Relaxed crystal structures

Ce2CuAs4 (I-4m2), relaxed in PBE:
{"group": "I-4m2", "cell": {"a": 4.062, "c": 18.218}, "sites": [["Ce", "4e", 0, 0, 0.1243], ["Cu", "2c", 0, 0.5, 0.25], ["As", "4f", 0, 0.5, 0], ["As", "4e", 0, 0, 0.3232]]}
